Relaxed point defects in C2AlNBe4 (P3m1)

Each is one defect in a periodic cell, named by the atoms that it adds and removes. Nearby atoms may have rearranged, and its site needn't be the most stable one. Unless it was free, the lattice is the bulk crystal's, which may come from another functional.

One N vacancy (Al16Be64C32N15), relaxed in r2SCAN:
127
Lattice="-9.1591 5.288 0 1.5265 -7.932 -7.6265 9.1591 -5.288 15.2531" pbc="T T T"
C 1.53 -7.928 -7.602
Al -6.104 -3.525 -6.653
N -3.043 -3.531 -4.825
Be -1.535 -4.402 -4.462
Be -5.899 -1.882 -4.415
Be 1.528 -6.17 -3.146
Be -3.05 -3.527 -3.146
Be -0.036 -3.503 -3.137
Be -4.536 -0.853 -3.135
C 0.011 -7.047 -2.558
C 3.045 -7.046 -2.557
C -7.631 0.869 -2.558
C -1.532 -4.403 -2.497
C -3.05 -1.759 -2.496
Be -0.012 -5.281 -1.93
Be -4.57 -2.65 -1.922
Be -1.534 -2.633 -1.898
Be -6.092 0.007 -1.929
Be 0.002 -7.049 -0.671
Be 3.05 -7.049 -0.673
Be -1.529 -4.405 -0.661
Be 1.526 -4.409 -0.671
Be -3.055 -1.755 -0.654
Be 0.001 -1.764 -0.655
Be -4.571 0.882 -0.658
C 1.528 -7.928 -0.02
C 4.572 -7.928 -0.013
C 0.003 -5.289 -0.023
C 1.526 -2.651 -0.012
C -1.527 -2.643 0.006
C -6.109 -0.003 -0.02
C -3.053 0 0.007
C -4.576 2.641 0.008
Al 3.054 -8.811 0.972
Al -1.521 -6.17 0.97
Al 1.522 -6.167 0.968
Al -3.057 -3.523 0.974
Al 0.004 -3.53 0.97
Al -4.581 -0.883 0.972
Al -1.525 -0.869 0.981
Al -6.111 1.761 0.971
Al -3.039 1.755 0.981
N 7.632 -11.454 2.795
N 3.05 -8.804 2.796
N 6.101 -8.811 2.799
N 1.525 -6.169 2.793
N 4.57 -6.171 2.796
N -0.003 -3.527 2.795
N 3.051 -3.535 2.796
N -1.543 -0.907 2.809
N 1.544 -0.901 2.803
N -3.08 1.757 2.808
Be 0.004 -7.046 3.145
Be 1.525 -4.413 3.145
Be 4.587 -9.668 3.155
Be 3.044 -7.045 3.151
Be -1.531 -4.404 3.155
Be -3.072 -1.782 3.155
Be -0.005 -1.78 3.163
Be -1.722 0.764 3.193
Be -4.61 0.871 3.16
Be -6.083 3.5 3.155
Be 7.644 -11.452 4.482
Be 3.054 -8.8 4.481
Be 6.107 -8.814 4.485
Be 1.526 -6.169 4.479
Be 4.568 -6.177 4.481
Be 0.001 -3.538 4.482
Be 3.044 -3.535 4.483
Be -1.526 -0.928 4.49
Be 1.524 -0.933 4.491
Be -3.091 1.783 4.49
C 9.165 -12.336 5.137
C 4.581 -9.692 5.133
C 7.636 -9.697 5.135
C 6.105 -7.054 5.133
C 3.051 -7.049 5.138
C 1.527 -4.413 5.137
C 4.576 -4.408 5.134
C 0.001 -1.773 5.13
C 3.051 -1.767 5.131
Be 6.121 -10.57 5.728
Be 1.53 -7.927 5.722
Be 4.572 -7.928 5.731
Be 0.004 -5.29 5.723
Be 3.051 -5.293 5.722
Be -1.524 -2.66 5.728
Be 1.524 -2.667 5.734
Be -3.066 -0.009 5.704
Be 0.001 -0.016 5.698
Be -4.592 2.645 5.728
Be 9.186 -12.323 6.992
Be 4.581 -9.693 6.971
Be 7.64 -9.699 6.979
Be 6.105 -7.053 6.971
Be 3.032 -7.038 6.99
Be 1.527 -4.438 6.992
Be 4.582 -4.407 6.971
Be 0.003 -1.77 6.969
Be 3.046 -1.765 6.973
C 9.162 -10.578 7.644
C 4.581 -7.933 7.636
C 7.637 -7.934 7.635
C 1.527 -2.644 7.633
C 4.578 -2.644 7.632
C -3.047 0.004 7.615
C 3.051 -5.293 7.652
Al 6.106 -8.814 8.605
Al 4.581 -6.171 8.6
Al 0.013 -3.533 8.607
Al 3.043 -3.533 8.607
Al -1.527 -0.876 8.598
Al 1.512 -6.161 8.75
N 9.151 -8.787 10.434
N 4.605 -6.175 10.43
N 7.64 -6.163 10.423
N 3.067 -3.499 10.436
Be 6.14 -7.057 10.782
Be 4.592 -4.393 10.79
Be 1.53 -4.179 10.819
Be -0.006 -1.731 10.786
Be 7.637 -6.157 12.109
Be 3.093 -3.503 12.116
C 9.159 -7.047 12.76
C 4.589 -4.402 12.756
Be 1.528 -2.628 13.331
Be 6.125 -5.274 13.361
